Relaxed structures: P63/mmc SrIn2P2(10-10) on Cmcm BaCu4S3(011)

1 cell of SrIn2P2(10-10) on 1 of BaCu4S3(011), with [1-210] along [100]; the film is strained by −2.3% and −4.4% in the plane and +2.0% along its normal. The learned potential PET-MAD placed the film on the substrate, for up to three pairs of terminations. DFT then relaxed up to 6 Å on each side of the interface, with the rest of the substrate held and the rest of the film rigid, and the same atoms of each slab alone.

The interface (12 Ba, 48 Cu, 28 In, 28 P, 36 S and 14 Sr atoms), relaxed in r2SCAN+rVV10:
166
Lattice="3.9271 0 0 0 17.4727 0 0 0 64" pbc="T T F"
S 1.961 13.079 6.716
Cu 1.958 15.527 6.739
S 3.926 16.684 6.659
Cu 3.924 14.066 6.836
S 0.043 3.868 7.127
Cu 0.033 6.077 7.316
Cu 2.007 4.534 7.858
Ba 1.966 1.136 8.181
S 0.027 7.955 8.379
Ba 1.986 10.475 8.497
Cu 1.956 13.907 8.844
Cu 0.002 15.836 8.798
Cu 1.991 6.909 8.986
Cu 0.062 4.926 9.442
S 0.017 12.422 9.904
S 1.965 15.871 9.947
S 0.005 1.511 10.609
S 2.015 5.187 10.689
Cu 1.98 12.669 11.158
Cu 3.885 3.587 11.408
Cu 0.01 10.682 11.395
S 1.973 9.51 11.532
Cu 1.964 1.686 11.737
Ba 0 7.228 12.294
Ba 0 16.042 12.349
Cu 1.964 4.112 12.906
S 1.964 13.684 13.142
Cu 0 12.591 13.27
Cu 0 2.18 13.38
Cu 1.964 10.878 13.353
S 1.964 0.769 13.903
S 0 4.357 13.979
S 1.964 7.269 14.781
S 0 10.856 14.857
Cu 0 0.747 15.408
Cu 1.964 9.445 15.381
Cu 1.964 16.507 15.491
S 0 15.414 15.619
Cu 0 7.514 15.854
Ba 1.964 13.056 16.411
Ba 1.964 4.397 16.466
Cu 0 9.939 17.023
S 0 2.039 17.259
Cu 1.964 0.946 17.387
Cu 1.964 8.008 17.497
Cu 0 16.706 17.47
S 0 6.597 18.021
S 1.964 10.184 18.096
S 0 13.096 18.899
S 1.964 16.683 18.974
Cu 1.964 6.575 19.525
Cu 0 15.273 19.498
Cu 0 4.862 19.608
S 1.964 3.768 19.736
Cu 1.964 13.341 19.971
Ba 0 1.411 20.529
Ba 0 10.225 20.584
Cu 1.964 15.767 21.14
S 1.964 7.867 21.376
Cu 0 6.774 21.504
Cu 1.964 5.06 21.587
Cu 0 13.835 21.614
S 1.964 12.425 22.138
S 0 16.012 22.213
S 1.964 1.451 23.016
S 0 5.038 23.091
Cu 1.964 3.627 23.615
Cu 0 12.402 23.642
Cu 1.964 10.689 23.725
S 0 9.596 23.853
Cu 0 1.696 24.089
Ba 1.964 7.238 24.646
Ba 1.964 16.052 24.701
Cu 3.921 4.103 25.24
S 0.014 13.673 25.5
Cu 1.988 12.557 25.642
Cu 2.002 2.231 25.653
Cu 0.065 10.808 25.753
S 3.877 0.692 26.206
S 1.952 4.41 26.267
S 3.917 7.427 27.114
S 1.94 10.878 27.294
Cu 1.868 0.805 27.592
Cu 3.857 9.504 27.954
S 1.933 15.304 28.066
Cu 3.892 16.468 28.157
Cu 1.947 7.592 28.322
Ba 3.909 4.724 28.702
Ba 3.9 12.972 28.703
S 1.94 2.331 29.284
Cu 3.893 1.106 29.484
Cu 1.901 9.914 29.568
Cu 1.929 16.933 29.645
Cu 3.916 7.962 30.22
S 1.943 6.62 30.431
S 3.868 10.255 30.599
In 1.926 1.008 31.672
In 1.914 15.42 31.672
P 3.878 13.923 32.225
P 3.889 2.224 32.662
Sr 1.912 11.358 32.775
Sr 1.923 4.72 32.879
In 3.879 15.309 34.64
In 3.885 0.648 34.733
P 3.884 5.662 34.789
P 3.877 10.417 34.752
P 1.916 14.271 35.88
P 1.921 1.654 35.979
In 1.921 6.649 36.026
In 1.914 9.399 35.962
Sr 3.883 3.632 37.017
Sr 3.88 12.337 37.034
In 1.925 0.588 38.301
In 1.911 15.364 38.295
P 1.917 5.496 38.381
P 1.919 10.457 38.383
P 3.887 1.72 39.548
P 3.877 14.231 39.542
In 3.88 6.628 39.629
In 3.883 9.325 39.63
Sr 1.92 3.606 40.779
Sr 1.916 12.346 40.777
In 3.889 0.588 41.931
In 3.875 15.364 41.925
P 3.881 5.496 42.011
P 3.882 10.457 42.013
P 1.923 1.72 43.178
P 1.913 14.231 43.172
In 1.917 6.628 43.259
In 1.92 9.325 43.26
Sr 3.883 3.606 44.408
Sr 3.88 12.346 44.407
In 1.925 0.588 45.561
P 1.917 5.496 45.641
P 1.919 10.457 45.643
In 1.911 15.364 45.554
P 3.887 1.72 46.808
P 3.877 14.231 46.802
In 3.88 6.628 46.889
In 3.883 9.325 46.89
Sr 1.92 3.606 48.038
Sr 1.916 12.346 48.037
In 3.889 0.588 49.191
In 3.875 15.364 49.184
P 3.881 5.496 49.271
P 3.882 10.457 49.273
P 1.923 1.72 50.438
P 1.913 14.231 50.432
In 1.917 6.628 50.519
In 1.92 9.325 50.519
Sr 3.882 3.559 51.689
Sr 3.878 12.392 51.686
In 1.921 0.596 52.865
P 1.917 5.521 52.934
P 1.916 10.44 52.939
In 1.915 15.366 52.856
P 3.879 14.274 54.05
P 3.885 1.682 54.059
In 3.88 6.605 54.179
In 3.881 9.37 54.192
Sr 1.92 3.378 55.257
Sr 1.916 12.582 55.258
P 3.882 5.278 56.594
P 3.881 10.699 56.614
In 1.918 6.619 57.321
In 1.917 9.361 57.352

The strained slab of P63/mmc SrIn2P2(10-10) alone (28 In, 28 P and 14 Sr atoms), relaxed in r2SCAN+rVV10:
70
Lattice="3.9271 0 0 0 17.4727 0 0 0 40.32" pbc="T T F"
In 1.916 0.565 7.373
In 1.915 15.33 7.379
P 3.879 1.968 7.929
P 3.878 13.924 7.927
Sr 1.916 3.85 9.305
Sr 1.915 12.041 9.303
In 3.88 0.606 10.358
In 3.878 15.285 10.358
P 3.879 5.523 10.52
P 3.879 10.367 10.518
P 1.917 1.674 11.604
P 1.914 14.215 11.601
In 1.916 6.587 11.726
In 1.915 9.303 11.725
Sr 3.88 3.635 12.877
Sr 3.879 12.253 12.876
In 1.909 15.332 14.045
In 1.923 0.556 14.052
P 1.915 5.464 14.132
P 1.916 10.425 14.133
P 3.884 1.688 15.298
P 3.875 14.2 15.293
In 3.878 6.596 15.38
In 3.881 9.293 15.38
Sr 1.917 3.574 16.529
Sr 1.914 12.314 16.528
In 3.886 0.556 17.681
In 3.873 15.332 17.675
P 3.878 5.464 17.761
P 3.88 10.425 17.763
P 1.921 1.688 18.928
P 1.911 14.2 18.922
In 1.914 6.596 19.009
In 1.917 9.293 19.01
Sr 3.881 3.574 20.159
Sr 3.877 12.314 20.157
In 1.923 0.556 21.311
In 1.909 15.332 21.305
P 1.915 5.464 21.391
P 1.916 10.425 21.393
P 3.884 1.688 22.558
In 3.878 6.596 22.639
In 3.881 9.293 22.64
P 3.875 14.2 22.552
Sr 1.917 3.574 23.789
Sr 1.914 12.314 23.787
In 3.886 0.556 24.941
In 3.873 15.332 24.935
P 3.878 5.464 25.021
P 3.88 10.425 25.023
P 1.921 1.688 26.188
P 1.911 14.2 26.182
In 1.914 6.596 26.269
In 1.917 9.293 26.27
Sr 3.88 3.527 27.439
Sr 3.876 12.36 27.436
In 1.919 0.564 28.615
In 1.912 15.334 28.606
P 1.914 5.49 28.685
P 1.914 10.408 28.69
P 3.883 1.65 29.809
P 3.877 14.242 29.8
In 3.877 6.573 29.93
In 3.879 9.338 29.942
Sr 1.918 3.346 31.007
Sr 1.913 12.55 31.008
P 3.88 5.246 32.344
P 3.879 10.667 32.364
In 1.916 6.587 33.071
In 1.915 9.329 33.102
